Relaxed surfaces of TaVO5 (Pnma)

Miller indices refer to the conventional cell with roughly a = 11.9 Å, b = 5.5 Å, c = 6.9 Å. A slab's termination, or an adsorbate's site, needn't be the most stable one. Unless it was free, the lattice is the bulk crystal's, which may come from another functional.

A (100) slab with H added as an adsorbate (HO20Ta4V4, net moment 1 μB), relaxed in r2SCAN+U with the first 8 atoms held:
29
Lattice="5.5511 0 0 0 6.9749 0 0 0 27.8781" pbc="T T F"
O 1.405 0.077 6.352
V 1.362 6.62 7.861
O 5.449 5.687 8.177
O 2.791 5.666 8.253
O 1.362 1.086 8.904
Ta 4.159 4.799 9.293
O 2.855 3.391 9.603
O 5.538 3.462 9.598
Ta 1.387 2.397 10.271
O 4.148 5.789 10.854
O 0.004 1.215 11.299
O 2.783 1.247 11.331
V 4.166 0.385 11.737
O 1.336 3.497 12.008
O 4.193 0.04 13.384
V 1.472 3.888 13.643
O 2.96 4.585 13.942
O 0.217 4.91 14.139
O 1.339 2.371 14.611
Ta 4.219 5.849 15.091
O 2.595 6.795 15.58
O 5.417 0.07 15.951
Ta 1.43 1.218 16.063
O 4.18 4.527 16.396
O 2.722 1.94 17.202
O 0.2 2.215 17.465
V 4.026 3.178 17.664
H 0.781 2.545 18.161
O 4.043 3.587 19.19

A (100) slab with H added as an adsorbate (HO20Ta4V4, net moment 1 μB), relaxed in r2SCAN+U with the first 8 atoms held:
29
Lattice="5.5511 0 0 0 6.9749 0 0 0 27.8781" pbc="T T F"
O 1.405 0.077 6.352
V 1.362 6.62 7.861
O 5.449 5.687 8.177
O 2.791 5.666 8.253
O 1.362 1.086 8.904
Ta 4.159 4.799 9.293
O 2.855 3.391 9.603
O 5.538 3.462 9.598
Ta 1.388 2.384 10.24
O 4.154 5.801 10.813
O 0.04 1.34 11.397
O 2.685 1.26 11.385
V 4.159 0.484 11.675
O 1.417 3.609 12.072
O 4.216 6.689 13.392
V 1.405 3.59 13.714
O 1.354 1.892 14.316
O 0.043 4.394 14.319
O 2.853 4.263 14.368
Ta 4.132 5.706 14.9
O 2.696 6.73 15.688
Ta 1.28 0.997 15.937
O 5.537 6.572 15.941
O 5.351 2.068 16.755
O 3.99 4.562 16.896
O 2.461 1.995 17.115
V 3.981 2.808 17.489
H 4.189 5.204 17.589
O 4.18 2.845 19.05

A (100) slab with H added as an adsorbate (HO20Ta4V4, net moment 1 μB), relaxed in r2SCAN+U with the first 8 atoms held:
29
Lattice="5.5511 0 0 0 6.9749 0 0 0 27.8781" pbc="T T F"
O 1.405 0.077 6.352
V 1.362 6.62 7.861
O 5.449 5.687 8.177
O 2.791 5.666 8.253
O 1.362 1.086 8.904
Ta 4.159 4.799 9.293
O 2.855 3.391 9.603
O 5.538 3.462 9.598
Ta 1.388 2.412 10.28
O 4.15 5.792 10.851
O 5.543 1.209 11.313
O 2.786 1.227 11.35
V 4.168 0.371 11.744
O 1.338 3.512 11.979
O 4.227 6.916 13.397
V 1.327 3.718 13.672
O 2.795 4.456 14.184
O 5.531 4.556 14.176
O 1.285 2.121 14.393
Ta 3.975 5.829 15.041
O 2.594 6.886 15.581
Ta 1.027 1.201 16.036
O 5.455 6.601 15.984
O 5.136 2.204 16.606
O 3.803 4.646 16.745
O 2.185 1.87 17.34
H 4.132 5.201 17.467
V 3.721 2.857 17.623
O 4.204 3.169 19.091
